Relaxed structures from a DFT study of Cu on Hf's site in HfZrO4 (P-1)

They can include metastable forms and reference structures, such as a clean host or a free molecule. Learned potentials proposed many of the starting structures, and made any amorphous part.

A periodic cell (CuHf11O48Zr12, charge -3), relaxed in r2SCAN:
72
Lattice="-6.0065 5.1987 -5.2178 -6.0416 -5.2094 -5.2139 -3.3502 0.0228 10.493" pbc="T T T"
O -8.537 -0.911 -7.009
Zr -10.254 0.251 -6.768
Hf -7.319 -2.411 -6.271
Hf -7.316 2.839 -6.275
O -9.019 1.733 -5.987
O -10.948 -1.262 -5.321
O -6.469 -4.033 -5.244
O -6.25 1.323 -5.077
O -11.352 1.309 -5.048
O -8.141 -1.763 -4.381
O -8.067 3.484 -4.397
Hf -9.846 -2.825 -4.135
Hf -9.776 2.39 -4.098
Zr -6.884 -0.281 -3.703
Zr -12.056 -0.211 -3.68
Cu -4.192 -2.62 -3.411
O -8.61 0.872 -3.401
O -10.468 -1.366 -2.716
O -5.311 3.821 -2.716
O -5.391 -1.317 -2.615
O -10.915 1.341 -2.469
O -5.829 1.355 -2.479
O -6.029 -4.011 -2.32
O -12.771 -0.887 -1.774
O -7.683 -0.914 -1.775
O -2.49 -0.86 -1.779
O -7.667 4.273 -1.792
Zr -9.364 0.22 -1.491
Zr -4.246 0.212 -1.506
Hf -6.457 -2.411 -1.077
Hf -6.459 2.83 -1.083
O -8.229 -3.444 -0.798
O -8.165 1.723 -0.778
O -3.099 1.781 -0.826
O -10.046 -1.28 -0.102
O -4.877 -1.276 -0.066
O -5.389 1.269 0.128
O -10.489 1.285 0.159
O -12.337 -1.769 0.847
O -7.221 -1.749 0.829
O -7.186 3.443 0.836
Hf -8.96 -2.807 1.099
Hf -8.936 2.404 1.114
Zr -6.038 -0.226 1.542
Zr -0.83 -0.132 1.499
Zr -11.204 -0.21 1.578
O -7.808 -4.367 1.746
O -7.769 0.879 1.803
O -2.663 0.859 1.781
O -12.912 0.795 1.852
O -4.46 -1.357 2.524
O -9.561 -1.332 2.503
O -9.549 3.856 2.548
O -10.064 -3.791 2.714
O -4.953 1.36 2.737
O -10.069 1.38 2.786
O -6.761 -0.842 3.444
Zr -3.337 0.215 3.712
Zr -8.498 -4.903 3.781
Zr -8.505 0.232 3.753
Hf -5.645 -2.382 4.199
Hf -5.575 2.825 4.151
O -7.261 -3.482 4.253
O -7.288 1.747 4.449
O -3.898 -1.258 5.129
O -9.28 -1.135 5.086
O -9.058 3.935 5.171
O -4.492 1.286 5.338
O -6.196 -1.662 6.012
Hf -8.036 2.402 6.369
Zr -5.106 -0.207 6.76
O -6.874 0.878 7.065

A periodic cell (CuHf11O48Zr12, charge -1), relaxed in r2SCAN:
72
Lattice="-6.0065 5.1987 -5.2178 -6.0416 -5.2094 -5.2139 -3.3502 0.0228 10.493" pbc="T T T"
O -8.524 -0.893 -7.017
Zr -10.212 0.186 -6.691
Hf -7.304 -2.421 -6.265
Hf -7.319 2.828 -6.288
O -9.049 1.754 -6.012
O -10.938 -1.278 -5.301
O -6.47 -4.033 -5.225
O -11.373 1.284 -5.07
O -6.253 1.335 -5.079
O -8.14 -1.736 -4.389
O -8.078 3.487 -4.394
Hf -9.839 -2.814 -4.106
Hf -9.802 2.402 -4.1
Zr -12.068 -0.219 -3.66
Zr -6.898 -0.24 -3.739
Cu -4.366 -2.764 -3.411
O -8.635 0.879 -3.422
O -10.457 -1.353 -2.696
O -5.312 -1.317 -2.702
O -5.31 3.871 -2.705
O -5.724 -3.772 -2.479
O -10.94 1.364 -2.46
O -5.812 1.371 -2.478
O -12.774 -0.892 -1.763
O -7.605 -0.855 -1.771
O -2.5 -0.849 -1.757
O -7.599 4.378 -1.755
Zr -9.36 0.232 -1.502
Zr -4.227 0.26 -1.487
Zr -14.516 0.27 -1.439
Hf -6.461 2.835 -1.072
Hf -6.468 -2.36 -1.033
O -8.179 -3.447 -0.801
O -8.191 1.773 -0.795
O -3.085 1.794 -0.807
O -10.015 -1.28 -0.094
O -4.891 -1.26 -0.081
O -5.384 1.286 0.147
O -10.483 1.261 0.154
O -7.213 3.46 0.83
O -12.326 -1.739 0.859
O -7.209 -1.743 0.853
Hf -8.948 -2.826 1.111
Hf -8.938 2.399 1.128
Zr -0.859 -0.168 1.475
Zr -11.126 -0.228 1.567
Zr -6.024 -0.211 1.571
O -7.803 -4.362 1.772
O -12.877 0.837 1.838
O -7.761 0.881 1.814
O -2.629 0.886 1.812
O -9.553 -1.356 2.514
O -4.432 -1.346 2.53
O -9.565 3.844 2.554
O -10.092 -3.827 2.714
O -10.063 1.367 2.784
O -4.936 1.368 2.753
O -6.731 -0.84 3.509
Zr -3.357 0.217 3.728
Zr -8.484 0.243 3.767
Hf -5.671 -2.437 4.217
Hf -5.565 2.832 4.164
O -7.298 -3.488 4.309
O -7.279 1.759 4.473
O -9.27 -1.132 5.09
O -4.07 -1.274 5.177
O -9.076 3.929 5.177
O -4.466 1.279 5.348
O -6.313 -1.862 6.221
Hf -8.027 2.426 6.373
Zr -5.14 -0.21 6.807
O -6.866 0.887 7.061

A periodic cell (CuHf11O48Zr12, charge -1, atomic moments summing to 1.9 μB), relaxed in r2SCAN:
72
Lattice="-6.0065 5.1987 -5.2178 -6.0416 -5.2094 -5.2139 -3.3502 0.0228 10.493" pbc="T T T"
O -8.554 -0.87 -7.033
Zr -10.285 0.268 -6.74
Hf -7.354 -2.387 -6.298
Hf -7.341 2.816 -6.289
O -9.051 1.741 -5.99
O -10.941 -1.269 -5.319
O -6.251 -3.896 -5.098
O -6.251 1.26 -5.097
O -11.354 1.3 -5.02
O -8.134 -1.722 -4.435
O -8.074 3.486 -4.403
Hf -9.838 -2.819 -4.126
Hf -9.767 2.383 -4.089
Zr -6.871 -0.29 -3.679
Zr -12.047 -0.215 -3.663
O -8.609 0.874 -3.383
O -10.465 -1.359 -2.703
O -5.347 -1.439 -2.707
O -5.321 3.811 -2.716
O -5.821 1.325 -2.474
O -10.927 1.353 -2.438
O -5.994 -4.012 -2.291
O -7.644 -0.917 -1.777
O -2.498 -0.878 -1.79
O -7.67 4.276 -1.786
O -12.771 -0.87 -1.745
Zr -9.348 0.218 -1.481
Zr -4.243 0.189 -1.511
Zr -14.51 0.242 -1.439
Hf -6.453 -2.425 -1.069
Hf -6.452 2.822 -1.075
O -8.157 1.72 -0.752
O -3.041 1.731 -0.807
O -8.216 -3.46 -0.747
O -10.05 -1.267 -0.077
O -4.895 -1.279 -0.088
O -5.361 1.28 0.134
O -10.482 1.297 0.163
O -7.234 -1.725 0.834
O -7.206 3.482 0.831
O -12.367 -1.735 0.852
Hf -8.956 -2.795 1.135
Hf -8.923 2.397 1.134
Zr -6.025 -0.227 1.539
Zr -0.841 -0.164 1.541
Zr -11.229 -0.171 1.562
O -12.961 0.933 1.832
O -7.745 0.897 1.833
O -2.62 0.899 1.81
O -7.767 -4.298 1.854
O -9.593 -1.33 2.538
O -4.438 -1.349 2.52
O -9.546 3.867 2.548
O -10.082 -3.831 2.785
O -10.062 1.38 2.778
O -4.932 1.366 2.754
O -6.745 -0.868 3.454
Zr -8.478 0.235 3.743
Zr -3.334 0.24 3.724
Hf -5.547 -2.363 4.166
Hf -5.562 2.828 4.17
O -7.259 -3.458 4.42
O -7.284 1.753 4.459
O -9.12 -1.253 5.144
O -3.985 -1.26 5.141
O -9.11 3.946 5.164
O -4.489 1.294 5.384
O -6.272 -1.727 6.042
Cu -7.942 -2.707 6.14
Hf -8.041 2.393 6.365
Zr -5.141 -0.213 6.787
O -6.874 0.88 7.062

A periodic cell (CuHf11O48Zr12, charge +1), relaxed in r2SCAN:
72
Lattice="-6.0065 5.1987 -5.2178 -6.0416 -5.2094 -5.2139 -3.3502 0.0228 10.493" pbc="T T T"
O -8.533 -0.92 -7.046
Zr -10.221 0.127 -6.662
Hf -7.317 2.8 -6.302
Hf -7.325 -2.39 -6.243
O -9.034 1.701 -6.028
O -10.95 -1.307 -5.301
O -6.354 -4.008 -5.195
O -6.244 1.344 -5.09
O -11.355 1.273 -5.044
O -8.109 3.547 -4.486
O -8.171 -1.727 -4.419
Hf -9.848 -2.82 -4.121
Hf -9.771 2.384 -4.147
Zr -6.899 -0.244 -3.75
Zr -12.066 -0.194 -3.645
Cu -4.625 -2.988 -3.482
O -8.602 0.906 -3.407
O -5.375 -1.418 -2.735
O -10.485 -1.336 -2.704
O -5.343 3.811 -2.697
O -5.78 1.314 -2.479
O -10.906 1.381 -2.484
O -5.807 -3.881 -2.374
O -2.565 -1.022 -1.991
O -7.625 -0.872 -1.774
O -7.635 4.327 -1.783
O -12.725 -0.766 -1.657
Zr -9.334 0.221 -1.499
Zr -4.226 0.198 -1.531
Zr -14.521 0.22 -1.384
Hf -6.46 2.81 -1.072
Hf -6.455 -2.354 -1.027
O -3.048 1.686 -0.817
O -8.215 1.791 -0.77
O -8.124 -3.477 -0.727
O -4.871 -1.262 -0.103
O -10.002 -1.239 -0.082
O -10.526 1.322 0.146
O -5.388 1.29 0.133
O -7.184 -1.698 0.849
O -7.247 3.531 0.841
O -12.296 -1.791 0.885
Hf -8.895 -2.754 1.127
Hf -8.923 2.399 1.144
Zr -11.144 -0.227 1.55
Zr -0.863 -0.198 1.493
Zr -6.006 -0.171 1.553
O -13.016 0.705 1.796
O -7.753 0.896 1.809
O -2.586 0.932 1.85
O -7.73 -4.217 1.972
O -9.553 -1.337 2.511
O -4.371 -1.334 2.52
O -9.49 3.918 2.604
O -10.089 -3.829 2.743
O -10.066 1.387 2.756
O -4.907 1.379 2.752
O -6.673 -0.812 3.49
Zr -3.302 0.28 3.72
Zr -8.461 0.244 3.762
Hf -5.435 -2.353 4.055
Hf -5.553 2.848 4.174
O -7.281 1.801 4.427
O -7.252 -3.245 4.453
O -9.313 -1.099 5.065
O -9.074 3.922 5.19
O -4.188 -1.235 5.26
O -4.415 1.349 5.351
O -7.039 -2.317 5.589
Hf -8.02 2.407 6.358
Zr -5.025 -0.034 6.852
O -6.874 0.784 6.964

A periodic cell (CuHf11O48Zr12, charge +1, atomic moments summing to 1.9 μB), relaxed in r2SCAN:
72
Lattice="-6.0065 5.1987 -5.2178 -6.0416 -5.2094 -5.2139 -3.3502 0.0228 10.493" pbc="T T T"
O -8.529 -0.914 -7.021
Zr -10.24 0.156 -6.678
Hf -7.327 2.798 -6.299
Hf -7.326 -2.381 -6.241
O -9.035 1.706 -6.02
O -10.949 -1.299 -5.303
O -6.305 -3.995 -5.199
O -6.247 1.333 -5.093
O -11.35 1.28 -5.043
O -8.105 3.548 -4.483
O -8.155 -1.729 -4.409
Hf -9.845 -2.813 -4.125
Hf -9.757 2.387 -4.147
Zr -12.062 -0.191 -3.653
Zr -6.892 -0.245 -3.724
Cu -4.738 -2.959 -3.563
O -8.59 0.908 -3.4
O -5.375 -1.383 -2.679
O -10.488 -1.333 -2.702
O -5.333 3.825 -2.706
O -5.78 1.336 -2.476
O -10.894 1.381 -2.497
O -5.896 -3.923 -2.352
O -2.561 -1.011 -1.985
O -7.644 -0.885 -1.765
O -7.653 4.312 -1.786
O -12.732 -0.762 -1.66
Zr -9.332 0.217 -1.494
Zr -4.237 0.192 -1.522
Zr -14.547 0.182 -1.413
Hf -6.462 2.82 -1.073
Hf -6.449 -2.367 -1.028
O -3.036 1.686 -0.812
O -8.207 1.786 -0.765
O -8.14 -3.469 -0.716
O -4.871 -1.259 -0.084
O -10.009 -1.238 -0.073
O -10.518 1.329 0.143
O -5.384 1.293 0.132
O -7.244 3.531 0.845
O -12.314 -1.774 0.888
O -7.185 -1.7 0.857
Hf -8.901 -2.747 1.13
Hf -8.918 2.391 1.141
Zr -6.003 -0.169 1.547
Zr -0.859 -0.182 1.505
Zr -11.152 -0.22 1.569
O -12.963 0.756 1.838
O -7.75 0.893 1.814
O -2.592 0.935 1.847
O -7.741 -4.227 1.96
O -9.549 -1.339 2.534
O -4.357 -1.32 2.513
O -9.502 3.909 2.595
O -10.099 -3.829 2.743
O -10.061 1.385 2.76
O -4.911 1.383 2.755
O -6.675 -0.833 3.491
Zr -3.294 0.293 3.721
Zr -8.467 0.245 3.766
Hf -5.384 -2.335 4.02
Hf -5.554 2.853 4.178
O -7.185 -3.317 4.398
O -7.281 1.801 4.427
O -9.271 -1.118 5.092
O -9.082 3.915 5.187
O -4.182 -1.222 5.258
O -4.431 1.359 5.354
O -7.004 -2.432 5.503
Hf -8.028 2.408 6.36
Zr -5.035 -0.023 6.851
O -6.886 0.776 6.957

A periodic cell (CuHf11O48Zr12, charge +3), relaxed in r2SCAN:
72
Lattice="-6.0065 5.1987 -5.2178 -6.0416 -5.2094 -5.2139 -3.3502 0.0228 10.493" pbc="T T T"
O -8.518 -0.917 -7.004
Zr -10.221 0.138 -6.675
Hf -7.286 -2.483 -6.282
Hf -7.371 2.755 -6.299
O -9.049 1.684 -5.995
O -10.894 -1.322 -5.282
O -6.261 -4.034 -5.21
O -6.255 1.157 -5.133
O -11.348 1.244 -5.032
O -7.957 -1.745 -4.47
O -8.12 3.526 -4.468
Hf -9.753 -2.823 -4.117
Hf -9.779 2.382 -4.118
Zr -11.93 -0.271 -3.651
Zr -6.91 -0.217 -3.612
Cu -4.759 -2.935 -3.486
O -8.589 0.905 -3.349
O -10.412 -1.353 -2.691
O -5.336 3.81 -2.689
O -5.419 -1.414 -2.623
O -10.907 1.36 -2.488
O -5.837 -3.894 -2.355
O -5.791 1.315 -2.445
O -2.559 -1.025 -1.964
O -7.656 4.291 -1.797
O -7.684 -0.912 -1.726
O -12.704 -0.783 -1.674
Zr -4.217 0.179 -1.494
Zr -14.563 0.064 -1.39
Zr -9.357 0.252 -1.447
Hf -6.484 -2.381 -0.951
Hf -6.454 2.827 -1.05
O -2.957 1.673 -0.817
O -8.195 1.774 -0.728
O -8.116 -3.562 -0.585
O -4.887 -1.274 -0.054
O -10.016 -1.222 -0.012
O -5.297 1.311 0.148
O -10.623 1.355 0.119
O -7.281 3.626 0.824
O -12.326 -1.792 0.911
O -7.227 -1.656 0.886
Hf -8.967 2.429 1.11
Hf -8.969 -2.666 1.152
Zr -0.866 -0.23 1.516
Zr -11.218 -0.191 1.586
Zr -5.979 -0.143 1.551
O -13.004 0.812 1.773
O -7.722 0.977 1.818
O -2.547 0.945 1.894
O -7.576 -4.086 2.051
O -4.415 -1.369 2.557
O -9.579 -1.304 2.625
O -9.503 3.92 2.568
O -10.054 -3.87 2.695
O -10.07 1.411 2.72
O -4.871 1.386 2.761
O -7.481 -3.335 3.351
O -6.657 -0.741 3.482
Zr -8.414 0.309 3.692
Zr -3.32 0.25 3.756
Hf -5.585 -2.38 3.996
Hf -5.548 2.832 4.202
O -7.286 1.826 4.446
O -8.652 -1.315 5.183
O -4.296 -1.258 5.239
O -9.118 3.831 5.199
O -4.443 1.36 5.364
O -7.41 -1.989 5.596
Hf -8.028 2.379 6.373
Zr -5.084 -0.056 6.822
O -6.898 0.787 7.012

A periodic cell (CuHf11O48Zr12, charge -2, atomic moments summing to 1 μB), relaxed in r2SCAN:
72
Lattice="-6.0065 5.1987 -5.2178 -6.0416 -5.2094 -5.2139 -3.3502 0.0228 10.493" pbc="T T T"
O -8.517 -0.896 -6.991
Zr -10.223 0.214 -6.722
Hf -7.305 -2.415 -6.265
Hf -7.32 2.835 -6.278
O -9.045 1.759 -6.004
O -10.934 -1.272 -5.306
O -6.458 -4.03 -5.228
O -11.364 1.29 -5.06
O -6.255 1.33 -5.074
O -8.13 -1.752 -4.372
O -8.07 3.489 -4.385
Hf -9.835 -2.817 -4.114
Hf -9.793 2.401 -4.093
Zr -6.891 -0.25 -3.711
Zr -12.058 -0.214 -3.663
Cu -4.389 -2.737 -3.495
O -8.628 0.879 -3.41
O -10.459 -1.355 -2.699
O -5.302 3.858 -2.706
O -5.353 -1.287 -2.649
O -10.934 1.36 -2.461
O -5.82 1.382 -2.474
O -5.826 -3.836 -2.44
O -12.768 -0.882 -1.756
O -7.648 -0.874 -1.758
O -2.498 -0.853 -1.765
O -7.606 4.358 -1.753
Zr -9.366 0.231 -1.492
Zr -4.238 0.239 -1.495
Zr -14.514 0.278 -1.443
Hf -6.461 -2.375 -1.054
Hf -6.456 2.838 -1.07
O -8.196 -3.443 -0.797
O -8.18 1.762 -0.787
O -3.085 1.791 -0.81
O -10.026 -1.281 -0.092
O -4.886 -1.267 -0.069
O -5.383 1.278 0.141
O -10.481 1.27 0.162
O -7.194 3.448 0.843
O -12.322 -1.768 0.863
O -7.209 -1.751 0.856
Hf -8.953 -2.818 1.113
Hf -8.934 2.401 1.127
Zr -0.836 -0.145 1.497
Zr -11.162 -0.222 1.582
Zr -6.027 -0.217 1.564
O -7.807 -4.371 1.758
O -7.764 0.876 1.81
O -2.636 0.875 1.803
O -12.873 0.8 1.851
O -9.548 -1.349 2.522
O -4.437 -1.347 2.533
O -9.559 3.849 2.555
O -10.082 -3.812 2.719
O -4.938 1.368 2.747
O -10.062 1.376 2.791
O -6.733 -0.828 3.496
Zr -3.347 0.219 3.727
Zr -8.495 0.24 3.766
Hf -5.659 -2.408 4.223
Hf -5.566 2.829 4.163
O -7.288 -3.476 4.279
O -7.286 1.761 4.464
O -9.262 -1.135 5.101
O -3.988 -1.265 5.157
O -9.069 3.936 5.179
O -4.478 1.279 5.346
O -6.269 -1.789 6.139
Hf -8.031 2.418 6.375
Zr -5.136 -0.222 6.783
O -6.876 0.878 7.059

A periodic cell (CuHf11O48Zr12, atomic moments summing to 0.9 μB), relaxed in r2SCAN:
72
Lattice="-6.0065 5.1987 -5.2178 -6.0416 -5.2094 -5.2139 -3.3502 0.0228 10.493" pbc="T T T"
O -8.559 -0.88 -7.044
Zr -10.284 0.255 -6.728
Hf -7.366 -2.364 -6.309
Hf -7.346 2.812 -6.285
O -9.049 1.733 -5.992
O -10.94 -1.278 -5.314
O -6.251 1.287 -5.1
O -6.169 -3.826 -5.035
O -11.353 1.296 -5.011
O -8.146 -1.711 -4.449
O -8.087 3.494 -4.412
Hf -9.839 -2.815 -4.117
Hf -9.768 2.384 -4.096
Zr -6.882 -0.277 -3.707
Zr -12.04 -0.214 -3.658
O -8.614 0.873 -3.386
O -5.344 -1.53 -2.811
O -10.465 -1.355 -2.698
O -5.33 3.791 -2.708
O -5.812 1.299 -2.475
O -10.923 1.355 -2.429
O -5.995 -4.047 -2.267
O -7.597 -0.914 -1.789
O -2.508 -0.889 -1.804
O -7.688 4.26 -1.79
O -12.767 -0.854 -1.731
Zr -9.334 0.215 -1.481
Zr -4.229 0.202 -1.503
Zr -14.509 0.222 -1.433
Hf -6.456 -2.453 -1.075
Hf -6.452 2.813 -1.07
O -3.023 1.708 -0.791
O -8.211 -3.476 -0.731
O -8.159 1.722 -0.749
O -10.036 -1.269 -0.082
O -4.903 -1.285 -0.129
O -5.355 1.283 0.137
O -10.485 1.294 0.155
O -7.232 -1.728 0.825
O -7.22 3.503 0.829
O -12.359 -1.738 0.852
Hf -8.951 -2.79 1.14
Hf -8.925 2.397 1.135
Zr -11.212 -0.174 1.549
Zr -6.03 -0.229 1.526
Zr -0.849 -0.175 1.569
O -12.965 0.904 1.831
O -7.741 0.9 1.822
O -2.605 0.913 1.828
O -7.747 -4.263 1.902
O -9.6 -1.337 2.526
O -4.44 -1.344 2.507
O -9.541 3.874 2.554
O -10.093 -3.853 2.814
O -10.061 1.382 2.77
O -4.928 1.367 2.757
O -6.746 -0.873 3.451
Zr -3.343 0.243 3.724
Zr -8.468 0.256 3.729
Hf -5.534 -2.362 4.147
Hf -5.558 2.829 4.173
O -7.285 -3.426 4.468
O -7.285 1.765 4.455
O -9.155 -1.207 5.109
O -4.037 -1.266 5.154
O -9.128 3.975 5.175
O -4.484 1.294 5.396
O -6.311 -1.759 6.048
Cu -7.942 -2.688 6.106
Hf -8.036 2.397 6.366
Zr -5.144 -0.198 6.806
O -6.871 0.879 7.061

A periodic cell (CuHf11O48Zr12, charge +2, atomic moments summing to 0.9 μB), relaxed in r2SCAN:
72
Lattice="-6.0065 5.1987 -5.2178 -6.0416 -5.2094 -5.2139 -3.3502 0.0228 10.493" pbc="T T T"
O -8.526 -0.918 -7.043
Zr -10.22 0.112 -6.649
Hf -7.338 2.786 -6.315
Hf -7.322 -2.393 -6.239
O -9.043 1.688 -6.027
O -10.951 -1.312 -5.294
O -6.305 -3.996 -5.189
O -6.25 1.328 -5.099
O -11.359 1.268 -5.037
O -8.127 3.561 -4.508
O -8.169 -1.714 -4.431
Hf -9.77 2.381 -4.156
Hf -9.848 -2.815 -4.113
Zr -6.903 -0.242 -3.744
Zr -12.07 -0.183 -3.633
Cu -4.703 -3.011 -3.472
O -8.593 0.913 -3.403
O -5.395 -1.452 -2.737
O -10.494 -1.329 -2.696
O -5.342 3.809 -2.699
O -5.773 1.303 -2.472
O -10.893 1.392 -2.486
O -5.815 -3.891 -2.358
O -2.589 -1.056 -2.032
O -7.628 -0.87 -1.768
O -7.634 4.324 -1.792
O -12.725 -0.733 -1.624
Zr -9.333 0.224 -1.495
Zr -4.216 0.192 -1.531
Zr -14.558 0.172 -1.4
Hf -6.462 2.808 -1.07
Hf -6.461 -2.345 -1.003
O -3.032 1.667 -0.809
O -8.217 1.796 -0.761
O -8.109 -3.488 -0.69
O -4.877 -1.258 -0.102
O -10.001 -1.23 -0.066
O -10.534 1.339 0.15
O -5.381 1.292 0.138
O -12.302 -1.785 0.895
O -7.187 -1.684 0.859
O -7.254 3.55 0.85
Hf -8.896 -2.749 1.146
Hf -8.917 2.394 1.151
Zr -0.873 -0.212 1.491
Zr -11.137 -0.225 1.551
Zr -6.001 -0.161 1.553
O -13.036 0.722 1.796
O -7.745 0.897 1.822
O -2.563 0.958 1.865
O -7.715 -4.178 2.028
O -9.556 -1.332 2.526
O -4.352 -1.315 2.512
O -9.498 3.915 2.603
O -10.104 -3.834 2.748
O -10.068 1.379 2.755
O -4.904 1.378 2.761
O -6.689 -0.862 3.506
Zr -3.284 0.301 3.722
Zr -8.467 0.249 3.763
Hf -5.359 -2.318 4.016
Hf -5.552 2.853 4.182
O -7.28 1.803 4.423
O -7.17 -3.277 4.564
O -9.256 -1.133 5.09
O -9.095 3.903 5.189
O -4.171 -1.217 5.252
O -4.415 1.364 5.355
O -7.029 -2.379 5.616
Hf -8.023 2.403 6.359
Zr -5.035 -0.024 6.848
O -6.89 0.764 6.947

A periodic cell (CuHf11O48Zr12, charge +1), relaxed in r2SCAN:
72
Lattice="-6.0065 5.1987 -5.2178 -6.0416 -5.2094 -5.2139 -3.3502 0.0228 10.493" pbc="T T T"
O -8.558 -0.903 -7.067
Zr -10.241 0.157 -6.722
Hf -7.306 -2.418 -6.306
Hf -7.381 2.779 -6.308
O -9.082 1.724 -6.039
O -6.355 -4.032 -5.264
O -10.94 -1.297 -5.325
O -11.372 1.26 -5.057
O -6.279 1.312 -5.103
O -8.158 -1.721 -4.465
O -8.128 3.528 -4.447
Hf -9.824 -2.826 -4.144
Hf -9.799 2.389 -4.119
Zr -6.9 -0.275 -3.773
Zr -11.973 -0.25 -3.66
Cu -4.427 -2.779 -3.448
O -8.616 0.89 -3.417
O -10.481 -1.343 -2.723
O -5.322 -1.321 -2.715
O -5.34 3.87 -2.73
O -5.739 -3.772 -2.471
O -10.906 1.364 -2.466
O -5.821 1.366 -2.48
O -2.533 -0.907 -1.855
O -7.662 -0.953 -1.832
O -12.804 -0.832 -1.752
O -7.641 4.325 -1.823
Zr -14.673 0.105 -1.45
Zr -9.327 0.234 -1.512
Zr -4.248 0.242 -1.505
Hf -6.47 2.842 -1.089
Hf -6.477 -2.368 -1.011
O -8.168 1.748 -0.765
O -3.043 1.721 -0.81
O -8.1 -3.597 -0.598
O -10.039 -1.282 -0.114
O -4.918 -1.274 -0.089
O -10.521 1.285 0.108
O -5.383 1.295 0.133
O -12.353 -1.75 0.843
O -7.285 -1.64 0.807
O -7.285 3.612 0.81
Hf -9.039 -2.724 1.086
Hf -8.948 2.395 1.1
Zr -11.183 -0.204 1.53
Zr -6.047 -0.179 1.549
Zr -0.878 -0.175 1.472
O -12.961 0.826 1.72
O -7.757 0.944 1.829
O -2.572 0.96 1.868
O -7.537 -3.967 2.125
O -4.452 -1.353 2.524
O -9.6 -1.319 2.494
O -9.569 3.879 2.517
O -10.082 -3.871 2.644
O -10.098 1.384 2.741
O -4.914 1.378 2.735
O -7.456 -3.374 3.497
O -6.716 -0.792 3.505
Zr -3.345 0.241 3.725
Zr -8.509 0.243 3.753
Hf -5.569 -2.362 4.109
Hf -5.614 2.823 4.153
O -7.319 1.775 4.451
O -4.097 -1.268 5.129
O -9.261 -1.164 5.059
O -9.133 3.884 5.167
O -4.495 1.299 5.318
O -6.425 -1.906 6.056
Hf -8.056 2.406 6.361
Zr -5.226 -0.231 6.731
O -6.899 0.866 7.029

A periodic cell (CuHf11O48Zr12, charge +1, atomic moments summing to 1.9 μB), relaxed in r2SCAN:
72
Lattice="-6.0065 5.1987 -5.2178 -6.0416 -5.2094 -5.2139 -3.3502 0.0228 10.493" pbc="T T T"
O -8.555 -0.895 -7.051
Zr -10.272 0.179 -6.718
Hf -7.31 -2.412 -6.299
Hf -7.383 2.784 -6.301
O -9.081 1.723 -6.037
O -6.315 -4.014 -5.255
O -10.94 -1.3 -5.321
O -6.282 1.303 -5.102
O -11.367 1.261 -5.05
O -8.148 -1.733 -4.457
O -8.125 3.527 -4.453
Hf -9.822 -2.832 -4.145
Hf -9.79 2.394 -4.12
Zr -6.903 -0.279 -3.748
Zr -11.965 -0.25 -3.658
Cu -4.506 -2.742 -3.631
O -8.608 0.888 -3.411
O -10.478 -1.348 -2.719
O -5.342 -1.325 -2.663
O -5.331 3.865 -2.729
O -10.895 1.357 -2.47
O -5.821 1.364 -2.479
O -5.843 -3.846 -2.441
O -2.539 -0.921 -1.88
O -7.684 -0.972 -1.824
O -7.655 4.302 -1.824
O -12.799 -0.828 -1.746
Zr -14.666 0.105 -1.455
Zr -9.327 0.226 -1.506
Zr -4.252 0.224 -1.502
Hf -6.473 2.839 -1.089
Hf -6.471 -2.392 -1.024
O -8.165 1.736 -0.758
O -3.03 1.709 -0.812
O -8.114 -3.602 -0.589
O -10.045 -1.279 -0.098
O -4.915 -1.28 -0.082
O -10.528 1.298 0.115
O -5.379 1.293 0.129
O -7.284 -1.647 0.811
O -7.274 3.605 0.816
O -12.373 -1.719 0.853
Hf -9.029 -2.721 1.089
Hf -8.941 2.396 1.101
Zr -6.049 -0.179 1.54
Zr -0.867 -0.156 1.491
Zr -11.163 -0.204 1.554
O -12.94 0.859 1.776
O -7.761 0.938 1.829
O -2.585 0.945 1.857
O -7.534 -3.976 2.119
O -9.591 -1.319 2.516
O -4.45 -1.349 2.519
O -9.57 3.882 2.513
O -10.079 -3.869 2.648
O -10.093 1.384 2.748
O -4.921 1.381 2.736
O -7.443 -3.372 3.488
O -6.714 -0.789 3.494
Zr -3.338 0.245 3.721
Zr -8.503 0.244 3.763
Hf -5.544 -2.348 4.083
Hf -5.612 2.825 4.153
O -7.318 1.784 4.453
O -4.058 -1.26 5.12
O -9.236 -1.177 5.087
O -9.133 3.891 5.168
O -4.508 1.31 5.324
O -6.419 -1.853 5.961
Hf -8.068 2.404 6.361
Zr -5.212 -0.22 6.715
O -6.904 0.859 7.016
